Relaxed surfaces of Dy2O3 (C2/m)

Miller indices refer to the conventional cell with roughly a = 13.9 Å, b = 3.5 Å, c = 8.6 Å, beta = 100.1°. A slab's termination, or an adsorbate's site, needn't be the most stable one. Unless it was free, the lattice is the bulk crystal's, which may come from another functional.

A (20-1) slab (12 Dy and 18 O atoms), relaxed in r2SCAN+rVV10:
30
Lattice="3.4813 0 0 1.7407 10.045 0 0 0 25.8408" pbc="T T F"
O 3.481 4.156 7.742
O 1.741 7.494 7.771
Dy 1.741 5.302 8.382
Dy 3.481 8.494 8.594
O 1.741 0.812 8.679
Dy 3.481 2.204 8.853
O 1.741 3.606 9.9
O 3.481 6.381 9.961
O 1.741 9.076 10.198
O 3.481 1.74 11.14
Dy 1.741 0.308 11.276
Dy 3.481 4.037 11.422
Dy 1.741 7.215 11.426
O 1.741 5.204 12.245
O 3.481 8.221 12.36
O 1.741 0.618 13.481
O 3.481 3.635 13.596
Dy 3.481 1.624 14.415
Dy 1.741 4.802 14.419
Dy 3.481 8.531 14.565
O 1.741 7.099 14.701
O 1.741 9.808 15.643
O 1.741 2.458 15.88
O 3.481 5.233 15.941
Dy 1.741 6.635 16.988
Dy 1.741 0.344 17.247
O 3.481 8.027 17.162
Dy 3.481 3.537 17.459
O 3.481 1.345 18.07
O 1.741 4.683 18.099

A (401) slab (24 Dy and 36 O atoms), relaxed in r2SCAN+rVV10:
60
Lattice="3.4813 0 0 -1.7407 19.5933 0 0 0 26.9689" pbc="T T F"
O 0 13.974 7.988
O 0 0.734 8.146
O 1.741 7.533 8.45
O 0 11.009 8.445
Dy 1.741 12.759 8.617
Dy 0 6.304 8.903
O 1.741 4.537 9.024
Dy 0 19.352 8.974
Dy 0 2.784 9.192
Dy 1.741 9.628 9.199
Dy 0 15.71 9.284
O 1.741 17.412 9.31
O 1.741 1.72 9.936
O 1.741 14.562 9.956
O 0 9.053 10.521
O 1.741 11.699 10.737
O 0 6.08 11.006
O 0 19.013 11.253
O 0 3.24 11.382
Dy 1.741 4.78 11.708
Dy 1.741 17.716 11.674
O 0 16.044 11.794
Dy 0 10.988 11.931
Dy 1.741 1.583 12.137
Dy 1.741 14.211 12.084
Dy 0 7.82 12.402
O 1.741 9.379 12.717
O 0 13.101 12.704
O 1.741 6.538 13.11
O 0 1.005 13.36
O 1.741 3.526 13.609
O 1.741 17.587 13.859
O 0 11.024 14.265
O 1.741 14.746 14.252
Dy 0 16.305 14.567
Dy 0 2.949 14.832
Dy 1.741 9.914 14.885
Dy 0 13.137 15.038
O 0 8.081 15.175
Dy 1.741 6.409 15.295
Dy 1.741 19.345 15.261
O 1.741 1.292 15.587
O 0 5.112 15.715
O 0 18.045 15.963
O 1.741 12.426 16.232
O 0 15.072 16.448
O 0 2.812 17.033
O 1.741 9.563 17.013
O 1.741 6.713 17.659
Dy 0 8.414 17.685
Dy 1.741 1.747 17.777
Dy 1.741 14.497 17.769
O 1.741 19.588 17.945
Dy 0 4.773 17.995
Dy 0 17.821 18.066
Dy 1.741 11.366 18.352
O 0 13.115 18.524
O 1.741 16.592 18.519
O 1.741 3.798 18.823
O 0 10.151 18.981

A (40-1) slab (24 Dy and 36 O atoms), relaxed in r2SCAN+rVV10:
60
Lattice="3.4813 0 0 1.7407 17.3482 0 0 0 28.5544" pbc="T T F"
O 3.481 5.024 7.839
Dy 1.741 15.632 8.127
O 3.481 16.815 8.125
Dy 1.741 6.273 8.258
O 1.741 10.8 8.561
O 1.741 13.638 8.857
Dy 3.481 12.015 9.13
O 3.481 7.632 9.209
Dy 3.481 3.625 9.585
O 1.741 2.327 9.817
Dy 1.741 9.203 10.045
O 1.741 5.241 10.082
O 1.741 16.193 10.157
Dy 1.741 0.184 10.383
O 3.481 10.338 10.78
O 3.481 13.029 11.104
Dy 3.481 6.298 11.384
Dy 1.741 14.31 11.384
O 1.741 7.641 11.69
O 3.481 1.132 11.764
O 3.481 3.987 11.877
Dy 1.741 2.7 12.478
O 3.481 15.799 12.487
Dy 3.481 11.439 12.777
O 1.741 13.177 13.319
O 1.741 10.218 13.38
Dy 1.741 17.068 13.533
O 3.481 6.623 13.551
Dy 1.741 8.037 13.9
O 1.741 1.017 14.101
O 1.741 3.722 14.454
Dy 3.481 14.05 14.654
Dy 3.481 5.019 15.022
O 1.741 15.464 15.003
O 3.481 8.91 15.236
O 3.481 11.869 15.174
Dy 1.741 10.648 15.777
Dy 1.741 2.039 16.076
O 1.741 6.288 16.067
O 3.481 0.752 16.677
O 3.481 3.607 16.791
O 3.481 14.446 16.864
Dy 3.481 7.777 17.17
Dy 1.741 15.789 17.17
O 1.741 9.058 17.45
O 1.741 11.75 17.775
Dy 1.741 4.556 18.172
O 3.481 5.895 18.397
Dy 3.481 12.885 18.509
O 3.481 16.846 18.472
O 1.741 2.413 18.737
Dy 3.481 1.114 18.969
O 1.741 14.455 19.346
Dy 1.741 10.072 19.425
O 3.481 8.449 19.697
O 3.481 11.287 19.994
Dy 3.481 15.815 20.296
O 1.741 5.273 20.429
Dy 3.481 6.455 20.427
O 1.741 17.064 20.716

A (20-1) slab (18 Dy and 27 O atoms), relaxed in r2SCAN+rVV10 with the first 19 atoms held:
45
Lattice="3.4813 0 0 1.7407 10.045 0 0 0 31.6696" pbc="T T F"
O 1.741 5.17 12.218
O 3.481 8.246 12.342
O 1.741 0.593 13.499
O 3.481 3.668 13.623
Dy 3.481 1.615 14.353
Dy 1.741 4.836 14.415
O 1.741 7.117 14.587
Dy 3.481 8.508 14.568
O 1.741 9.846 15.678
O 1.741 2.544 15.835
O 3.481 5.287 15.992
Dy 1.741 6.626 17.102
O 3.481 8.016 17.083
Dy 1.741 0.253 17.255
Dy 3.481 3.473 17.316
O 3.481 1.42 18.046
O 1.741 4.495 18.171
O 1.741 6.888 19.328
O 3.481 9.963 19.452
O 3.481 4.125 7.758
O 1.741 7.457 7.776
Dy 1.741 5.275 8.401
Dy 3.481 8.451 8.61
O 1.741 0.783 8.713
Dy 3.481 2.178 8.869
O 1.741 3.561 9.904
O 3.481 6.356 9.974
O 1.741 9.046 10.2
O 3.481 1.719 11.193
Dy 1.741 0.28 11.271
Dy 3.481 4.02 11.425
Dy 1.741 7.208 11.465
Dy 3.481 1.069 20.245
Dy 3.481 7.926 20.205
Dy 1.741 4.808 20.399
O 3.481 3.37 20.477
O 3.481 6.087 21.47
O 1.741 8.777 21.696
O 1.741 1.527 21.766
Dy 3.481 2.911 22.8
O 1.741 4.305 22.956
Dy 1.741 6.683 23.059
Dy 3.481 9.859 23.269
O 3.481 0.963 23.911
O 3.481 7.676 23.893

A (20-1) slab (12 Dy and 18 O atoms), relaxed in r2SCAN+rVV10:
30
Lattice="3.4786 0 0 1.7393 10.0415 0 0 0 25.8091" pbc="T T F"
O 3.479 4.154 7.721
O 1.739 7.493 7.754
Dy 1.739 5.301 8.363
Dy 3.479 8.495 8.577
O 1.739 0.813 8.661
Dy 3.479 2.205 8.836
O 1.739 3.606 9.882
O 3.479 6.375 9.946
O 1.739 9.074 10.181
O 3.479 1.742 11.123
Dy 1.739 0.311 11.261
Dy 3.479 4.041 11.405
Dy 1.739 7.214 11.408
O 1.739 5.206 12.231
O 3.479 8.221 12.343
O 1.739 0.622 13.466
O 3.479 3.637 13.579
Dy 3.479 1.63 14.401
Dy 1.739 4.803 14.404
Dy 3.479 8.532 14.548
O 1.739 7.101 14.686
O 1.739 9.811 15.628
O 1.739 2.468 15.863
O 3.479 5.237 15.927
Dy 1.739 6.638 16.973
O 3.479 8.03 17.148
Dy 1.739 0.348 17.232
Dy 3.479 3.543 17.446
O 3.479 1.351 18.055
O 1.739 4.689 18.088

A (401) slab (24 Dy and 36 O atoms), relaxed in r2SCAN+rVV10:
60
Lattice="3.4786 0 0 -1.7393 19.5535 0 0 0 26.9613" pbc="T T F"
O 0 13.963 7.972
O 0 0.748 8.132
O 1.739 7.534 8.439
O 0 11.003 8.437
Dy 1.739 12.748 8.604
Dy 0 6.308 8.899
O 1.739 4.543 9.019
Dy 0 19.325 8.962
Dy 0 2.793 9.183
Dy 1.739 9.624 9.193
Dy 0 15.695 9.272
O 1.739 17.393 9.298
O 1.739 1.728 9.927
O 1.739 14.546 9.945
O 0 9.044 10.514
O 1.739 11.692 10.731
O 0 6.081 11.002
O 0 18.985 11.244
O 0 3.242 11.377
Dy 1.739 4.782 11.704
Dy 1.739 17.691 11.668
O 0 16.02 11.787
Dy 0 10.977 11.927
Dy 1.739 1.589 12.13
Dy 1.739 14.19 12.072
Dy 0 7.816 12.401
O 1.739 9.373 12.715
O 0 13.084 12.699
O 1.739 6.535 13.109
O 0 1.009 13.355
O 1.739 3.532 13.607
O 1.739 17.56 13.852
O 1.739 14.721 14.247
O 0 11.011 14.262
Dy 0 16.279 14.561
Dy 0 2.952 14.831
Dy 1.739 9.905 14.889
Dy 0 13.118 15.034
O 0 8.075 15.174
Dy 1.739 6.404 15.293
Dy 1.739 19.313 15.257
O 1.739 1.299 15.584
O 0 5.11 15.717
O 0 18.014 15.959
O 1.739 12.403 16.23
O 0 15.051 16.447
O 0 2.813 17.034
O 1.739 9.549 17.016
O 1.739 6.702 17.663
Dy 0 8.4 17.689
Dy 1.739 1.749 17.778
Dy 1.739 14.471 17.768
O 0 -0.001 17.942
Dy 0 4.77 17.999
Dy 0 17.786 18.062
Dy 1.739 11.347 18.357
O 0 13.092 18.524
O 1.739 16.561 18.522
O 1.739 3.794 18.83
O 0 10.132 18.99
